Relaxed surfaces of Cs4Ta7Se14 (P-6)

Miller indices refer to the conventional cell with roughly a = 9.3 Å, c = 9.4 Å. A slab's termination, or an adsorbate's site, needn't be the most stable one. Unless it was free, the lattice is the bulk crystal's, which may come from another functional.

A (0001) slab with Cs2Se14Ta7 beyond the crystal's formula (6 Cs, 28 Se and 14 Ta atoms), relaxed in r2SCAN:
48
Lattice="9.3235 0 0 -4.6618 8.0744 0 0 0 34.5836" pbc="T T F"
Cs 0 0 8.437
Se 2.046 0.382 11.117
Se 7.97 1.581 11.117
Se 4.662 2.691 11.113
Se 1.343 3.835 11.091
Se -2.012 4.994 11.091
Se 3.969 6.111 11.117
Se 0.67 7.32 11.091
Ta 0.679 1.916 12.718
Ta 0 5.383 12.692
Ta -3.342 6.529 12.718
Ta 2.664 7.704 12.718
Ta 4.033 0.791 12.753
Ta 6.621 3.097 12.753
Ta 3.33 4.186 12.753
Se 1.289 3.832 14.35
Se -1.987 5.042 14.35
Se 0.699 7.274 14.35
Se 2.007 0.378 14.358
Se 7.993 1.549 14.358
Se 4.662 2.691 14.446
Se 3.986 6.148 14.358
Cs 0 0 17.292
Cs 4.043 0.303 17.292
Cs 7.04 3.35 17.292
Cs 2.902 4.422 17.292
Se 4.662 2.691 20.138
Se 2.007 0.378 20.225
Se 7.993 1.549 20.225
Se 1.289 3.832 20.234
Se -1.987 5.042 20.234
Se 3.986 6.148 20.225
Se 0.699 7.274 20.234
Ta 4.033 0.791 21.83
Ta 6.621 3.097 21.83
Ta 3.33 4.186 21.83
Ta 0.679 1.916 21.865
Ta 0 5.383 21.891
Ta -3.342 6.529 21.865
Ta 2.664 7.704 21.865
Se 2.046 0.382 23.467
Se 7.97 1.581 23.467
Se 4.662 2.691 23.47
Se 1.343 3.835 23.492
Se -2.012 4.994 23.492
Se 3.969 6.111 23.467
Se 0.67 7.32 23.492
Cs 0 0 26.146

A (0001) slab with Cs2Se28Ta14 beyond the crystal's formula (10 Cs, 56 Se and 28 Ta atoms), relaxed in r2SCAN:
94
Lattice="9.3235 0 0 0 16.1488 0 0 0 34.5836" pbc="T T F"
Cs 0.07 16.082 8.334
Se 2.034 0.4 11.138
Se 7.976 1.563 11.082
Se 1.347 3.828 11.063
Se 7.304 5.009 11.11
Se 3.986 6.127 11.066
Se 0.653 7.324 11.107
Se 6.681 8.451 11.069
Se 3.306 9.639 11.115
Se 0.001 10.761 11.089
Se 5.989 11.918 11.112
Se 2.658 13.066 11.07
Se 8.635 14.202 11.135
Se 5.343 15.389 11.071
Se 4.658 2.705 11.153
Ta 0.636 1.955 12.717
Ta 6.682 3.06 12.746
Ta 3.29 4.257 12.739
Ta 0.032 5.342 12.686
Ta 5.94 6.577 12.699
Ta 2.702 7.657 12.695
Ta 8.637 8.889 12.73
Ta 5.351 9.946 12.699
Ta 1.948 11.195 12.736
Ta 8.012 12.234 12.744
Ta 4.634 13.497 12.695
Ta 1.356 14.579 12.719
Ta 7.304 15.808 12.721
Ta 4.064 0.741 12.753
Se 2.002 0.397 14.34
Se 7.326 5.059 14.323
Se 0.688 7.287 14.315
Se 3.315 9.619 14.334
Se 5.938 11.903 14.325
Se 8.65 14.223 14.339
Se 7.996 1.539 14.389
Se 4.661 2.708 14.403
Se 1.294 3.832 14.375
Se 3.993 6.151 14.384
Se 6.662 8.453 14.377
Se -0.001 10.756 14.445
Se 2.678 13.107 14.37
Se 5.372 15.339 14.381
Cs 4.04 0.368 17.292
Cs 7.064 3.387 17.292
Cs 2.944 4.408 17.292
Cs 4.641 8.116 17.292
Cs 8.712 8.318 17.292
Cs 2.34 11.396 17.292
Cs 7.52 12.507 17.292
Cs 0.024 16.11 17.292
Se -0.001 10.756 20.138
Se 2.002 0.397 20.243
Se 7.996 1.539 20.195
Se 4.661 2.708 20.181
Se 1.294 3.832 20.209
Se 3.993 6.151 20.2
Se 6.662 8.453 20.206
Se 3.315 9.619 20.25
Se 2.678 13.107 20.214
Se 8.65 14.223 20.244
Se 5.372 15.339 20.202
Se 7.326 5.059 20.261
Se 0.688 7.287 20.269
Se 5.938 11.903 20.259
Ta 4.064 0.741 21.831
Ta 6.682 3.06 21.838
Ta 3.29 4.257 21.845
Ta 1.948 11.195 21.847
Ta 8.012 12.234 21.839
Ta 0.636 1.955 21.866
Ta 0.032 5.342 21.898
Ta 5.94 6.577 21.885
Ta 2.702 7.657 21.888
Ta 8.637 8.889 21.854
Ta 5.351 9.946 21.884
Ta 4.634 13.497 21.889
Ta 1.356 14.579 21.865
Ta 7.304 15.808 21.862
Se 2.034 0.4 23.446
Se 4.658 2.705 23.431
Se 8.635 14.202 23.448
Se 7.976 1.563 23.502
Se 1.347 3.828 23.521
Se 7.304 5.009 23.473
Se 3.986 6.127 23.518
Se 0.653 7.324 23.477
Se 6.681 8.451 23.514
Se 3.306 9.639 23.469
Se 0.001 10.761 23.495
Se 5.989 11.918 23.471
Se 2.658 13.066 23.514
Se 5.343 15.389 23.513
Cs 0.07 16.082 26.249

A (0001) slab with Se14Ta7 beyond the crystal's formula (4 Cs, 28 Se and 14 Ta atoms), relaxed in r2SCAN:
46
Lattice="9.3235 0 0 -4.6618 8.0744 0 0 0 28.8145" pbc="T T F"
Se 2.024 0.38 8.203
Se 7.983 1.563 8.203
Se 4.662 2.691 8.224
Se 1.339 3.828 8.205
Se -2.017 5.001 8.205
Se 3.978 6.132 8.203
Se 0.677 7.321 8.205
Ta 4.008 0.782 9.845
Ta 0.664 1.887 9.815
Ta 6.642 3.081 9.845
Ta 3.335 4.212 9.845
Ta 0 5.383 9.79
Ta -3.359 6.556 9.815
Ta 2.695 7.706 9.815
Se 1.287 3.825 11.449
Se -1.993 5.047 11.449
Se 0.705 7.277 11.449
Se 2.007 0.381 11.48
Se 7.99 1.548 11.48
Se 4.662 2.691 11.534
Se 3.988 6.146 11.48
Cs 0 0 14.407
Cs 4.063 0.298 14.407
Cs 7.034 3.369 14.407
Cs 2.889 4.407 14.407
Se 2.007 0.381 17.335
Se 7.99 1.548 17.335
Se 4.662 2.691 17.28
Se 3.988 6.146 17.335
Se 1.287 3.825 17.365
Se -1.993 5.047 17.365
Se 0.705 7.277 17.365
Ta 4.008 0.782 18.97
Ta 0.664 1.887 19
Ta 6.642 3.081 18.97
Ta 3.335 4.212 18.97
Ta 0 5.383 19.025
Ta -3.359 6.556 19
Ta 2.695 7.706 19
Se 2.024 0.38 20.612
Se 7.983 1.563 20.612
Se 4.662 2.691 20.591
Se 1.339 3.828 20.61
Se -2.017 5.001 20.61
Se 3.978 6.132 20.612
Se 0.677 7.321 20.61

A (0001) slab with Cs2Se14Ta7 beyond the crystal's formula (14 Cs, 56 Se and 28 Ta atoms), relaxed in r2SCAN:
98
Lattice="9.3235 0 0 0 16.1488 0 0 0 34.5836" pbc="T T F"
Cs 4.239 1.107 8.489
Cs 7.358 10.226 8.49
Cs 9.213 16.119 8.56
Se 2.662 13.111 11.05
Se 2.036 0.441 11.098
Se 7.944 1.629 11.093
Se 1.35 3.871 11.07
Se 7.304 5.045 11.126
Se 3.984 6.16 11.094
Se 0.654 7.351 11.108
Se 6.648 8.438 11.136
Se 3.316 9.655 11.104
Se 0.04 10.797 11.13
Se 5.986 11.951 11.105
Se 8.641 14.199 11.122
Se 5.362 15.405 11.075
Se 4.678 2.787 11.2
Ta 0.637 1.98 12.71
Ta 0.02 5.378 12.705
Ta 2.697 7.698 12.713
Ta 5.325 10.011 12.726
Ta 2.019 11.237 12.744
Ta 4.627 13.5 12.702
Ta 1.353 14.629 12.705
Ta 7.346 15.825 12.718
Ta 4.049 0.785 12.75
Ta 6.688 3.137 12.792
Ta 3.287 4.3 12.775
Ta 5.933 6.559 12.756
Ta 8.647 8.898 12.751
Ta 7.992 12.281 12.761
Se 2.002 0.43 14.328
Se 0.688 7.317 14.326
Se 5.943 11.945 14.345
Se 8.668 14.252 14.344
Se 5.379 15.376 14.347
Se 8.001 1.562 14.384
Se 4.657 2.728 14.424
Se 1.283 3.851 14.375
Se 7.346 5.094 14.378
Se 3.973 6.187 14.417
Se 6.654 8.493 14.381
Se 3.317 9.649 14.354
Se 0.025 10.796 14.424
Se 2.676 13.166 14.368
Cs 0.032 0.005 17.292
Cs 4.04 0.319 17.292
Cs 7.015 3.363 17.292
Cs 2.929 4.405 17.292
Cs 4.658 8.136 17.292
Cs 8.715 8.363 17.292
Cs 2.374 11.443 17.292
Cs 7.581 12.502 17.292
Se 8.001 1.562 20.199
Se 4.657 2.728 20.159
Se 1.283 3.851 20.209
Se 7.346 5.094 20.205
Se 3.973 6.187 20.166
Se 6.654 8.493 20.203
Se 3.317 9.649 20.229
Se 0.025 10.796 20.16
Se 5.943 11.945 20.238
Se 2.676 13.166 20.215
Se 8.668 14.252 20.24
Se 5.379 15.376 20.237
Se 2.002 0.43 20.256
Se 0.688 7.317 20.257
Ta 4.049 0.785 21.833
Ta 6.688 3.137 21.791
Ta 3.287 4.3 21.809
Ta 5.933 6.559 21.828
Ta 8.647 8.898 21.832
Ta 2.019 11.237 21.84
Ta 7.992 12.281 21.823
Ta 0.637 1.98 21.874
Ta 0.02 5.378 21.879
Ta 2.697 7.698 21.87
Ta 5.325 10.011 21.858
Ta 4.627 13.5 21.882
Ta 1.353 14.629 21.879
Ta 7.346 15.825 21.866
Se 4.678 2.787 23.383
Se 6.648 8.438 23.448
Se 2.036 0.441 23.485
Se 7.944 1.629 23.491
Se 1.35 3.871 23.514
Se 7.304 5.045 23.457
Se 3.984 6.16 23.49
Se 0.654 7.351 23.475
Se 3.316 9.655 23.479
Se 0.04 10.797 23.453
Se 5.986 11.951 23.479
Se 2.662 13.111 23.534
Se 8.641 14.199 23.462
Se 5.362 15.405 23.509
Cs 9.213 16.119 26.024
Cs 4.239 1.107 26.095
Cs 7.358 10.226 26.094

A (0001) slab (8 Cs, 28 Se and 14 Ta atoms), relaxed in r2SCAN:
50
Lattice="9.3235 0 0 -4.6618 8.0744 0 0 0 34.5836" pbc="T T F"
Cs 6.67 3.017 8.489
Cs 2.027 5.723 8.528
Se 2.069 0.343 11.093
Se 8.054 1.475 11.11
Se 4.679 2.644 11.141
Se 1.366 3.752 11.102
Se -1.937 4.983 11.1
Se 4.087 6.087 11.102
Se 0.705 7.312 11.102
Ta 0.733 1.836 12.738
Ta 6.708 3.043 12.738
Ta 0.078 5.353 12.711
Ta -3.271 6.529 12.734
Ta 2.732 7.617 12.724
Ta 4.03 0.719 12.768
Ta 3.348 4.188 12.753
Se -1.925 4.992 14.337
Se 2.052 0.34 14.406
Se 8.03 1.485 14.355
Se 4.713 2.659 14.405
Se 1.331 3.78 14.358
Se 4.06 6.096 14.372
Se 0.755 7.24 14.359
Cs 4.128 0.312 17.292
Cs 7.096 3.327 17.292
Cs 2.957 4.367 17.292
Cs -4.638 8.035 17.292
Se 2.052 0.34 20.177
Se 8.03 1.485 20.228
Se 4.713 2.659 20.178
Se 1.331 3.78 20.225
Se -1.925 4.992 20.247
Se 4.06 6.096 20.212
Se 0.755 7.24 20.224
Ta 4.03 0.719 21.816
Ta 0.733 1.836 21.846
Ta 6.708 3.043 21.846
Ta 3.348 4.188 21.83
Ta -3.271 6.529 21.85
Ta 0.078 5.353 21.873
Ta 2.732 7.617 21.859
Se 4.679 2.644 23.443
Se 2.069 0.343 23.491
Se 8.054 1.475 23.474
Se 1.366 3.752 23.482
Se -1.937 4.983 23.483
Se 4.087 6.087 23.481
Se 0.705 7.312 23.482
Cs 6.67 3.017 26.094
Cs 2.027 5.723 26.056

A (0001) slab with Cs2Se2 beyond the crystal's formula (18 Cs, 58 Se and 28 Ta atoms), relaxed in r2SCAN:
104
Lattice="9.3235 0 0 0 16.1488 0 0 0 40.4533" pbc="T T F"
Se 6.668 9.913 9.737
Cs 5.744 6.927 11.115
Cs 0.253 8.909 11.062
Cs 4.015 11.445 11.147
Cs 7.914 12.776 11.124
Cs 2.607 2.289 11.411
Se 7.89 1.647 14.01
Se 1.22 3.945 14.03
Se 7.215 5.103 14.038
Se 3.872 6.223 14.028
Se 6.597 8.574 14.022
Se 3.199 9.695 14.033
Se 9.235 10.871 14.03
Se 5.907 12.027 14.039
Se 2.538 13.176 14.002
Se 5.238 15.485 13.995
Se 1.891 0.46 14.08
Se 4.586 2.804 14.092
Se 0.564 7.376 14.077
Se 8.558 14.351 14.085
Ta 5.868 6.674 15.645
Ta 5.236 10.065 15.638
Ta 4.526 13.583 15.628
Ta 3.935 0.834 15.68
Ta 0.529 2.038 15.667
Ta 6.607 3.16 15.685
Ta 3.193 4.332 15.693
Ta 9.226 5.444 15.672
Ta 2.587 7.768 15.669
Ta 8.562 8.966 15.683
Ta 1.884 11.281 15.674
Ta 7.918 12.375 15.68
Ta 1.249 14.676 15.686
Ta 7.206 15.912 15.66
Se 5.851 12.011 17.249
Se 1.903 0.493 17.293
Se 7.892 1.632 17.334
Se 4.57 2.789 17.329
Se 1.194 3.92 17.321
Se 7.209 5.152 17.279
Se 3.904 6.243 17.311
Se 0.589 7.379 17.289
Se 6.563 8.57 17.303
Se 3.227 9.718 17.28
Se 2.585 13.193 17.309
Se 8.543 14.329 17.299
Se 5.257 15.436 17.295
Se 9.233 10.865 17.356
Cs 9.262 0.067 20.227
Cs 3.963 0.45 20.227
Cs 6.975 3.47 20.227
Cs 2.866 4.491 20.227
Cs 4.543 8.191 20.227
Cs 8.596 8.476 20.227
Cs 2.223 11.487 20.227
Cs 7.417 12.592 20.227
Se 7.892 1.632 23.119
Se 4.57 2.789 23.124
Se 1.194 3.92 23.132
Se 3.904 6.243 23.142
Se 9.233 10.865 23.098
Se 2.585 13.193 23.144
Se 1.903 0.493 23.161
Se 7.209 5.152 23.174
Se 0.589 7.379 23.164
Se 6.563 8.57 23.15
Se 3.227 9.718 23.173
Se 5.851 12.011 23.204
Se 8.543 14.329 23.154
Se 5.257 15.436 23.158
Ta 3.935 0.834 24.773
Ta 0.529 2.038 24.787
Ta 6.607 3.16 24.768
Ta 3.193 4.332 24.76
Ta 9.226 5.444 24.781
Ta 5.868 6.674 24.809
Ta 2.587 7.768 24.784
Ta 8.562 8.966 24.771
Ta 5.236 10.065 24.815
Ta 1.884 11.281 24.78
Ta 7.918 12.375 24.773
Ta 4.526 13.583 24.826
Ta 1.249 14.676 24.767
Ta 7.206 15.912 24.793
Se 1.891 0.46 26.373
Se 7.89 1.647 26.443
Se 4.586 2.804 26.361
Se 1.22 3.945 26.423
Se 7.215 5.103 26.415
Se 3.872 6.223 26.425
Se 0.564 7.376 26.377
Se 6.597 8.574 26.432
Se 3.199 9.695 26.42
Se 9.235 10.871 26.423
Se 5.907 12.027 26.414
Se 8.558 14.351 26.369
Se 2.538 13.176 26.451
Se 5.238 15.485 26.458
Cs 2.607 2.289 29.043
Cs 5.744 6.927 29.338
Cs 4.015 11.445 29.306
Cs 7.914 12.776 29.329
Cs 0.253 8.909 29.391
Se 6.668 9.913 30.716
